Relaxed structures from a DFT study of gaseous AlH2(NHMe); name: dihydrido(methylamido)aluminium

They can include metastable forms and fragments. An ion may have rearranged or come apart. Learned potentials proposed many of the starting structures.

The neutral form of AlH2(NHMe) (1 Al, 1 C, 6 H and 1 N atoms, singlet), relaxed in ωB97X-D3(BJ):
9
pbc="F F F"
Al 0.559 1.252 -0.885
H 0.375 1.788 -2.361
H 1.476 1.936 0.207
C -0.301 -0.891 0.868
N -0.321 -0.209 -0.419
H -1.294 -0.925 1.332
H 0.363 -0.359 1.554
H 0.068 -1.92 0.785
H -0.926 -0.672 -1.081

The cation of AlH2(NHMe) (1 Al, 1 C, 6 H and 1 N atoms, charge +1, doublet), relaxed in ωB97X-D3(BJ):
9
pbc="F F F"
Al 0.645 1.389 -0.923
H 0.306 1.758 -2.393
H 1.492 1.848 0.298
C -0.281 -0.865 0.876
N -0.329 -0.23 -0.398
H -1.302 -0.929 1.287
H 0.382 -0.342 1.561
H 0.032 -1.915 0.747
H -0.945 -0.714 -1.055

The anion of AlH2(NHMe) (1 Al, 1 C, 6 H and 1 N atoms, charge -1, doublet), relaxed in ωB97X-D3(BJ):
9
pbc="F F F"
Al 0.873 1.011 -1.011
H 0.301 1.836 -2.297
H 1.435 1.943 0.205
C -0.322 -0.869 0.858
N -0.46 -0.097 -0.356
H -1.293 -1.093 1.331
H 0.258 -0.293 1.587
H 0.205 -1.832 0.729
H -0.998 -0.604 -1.046
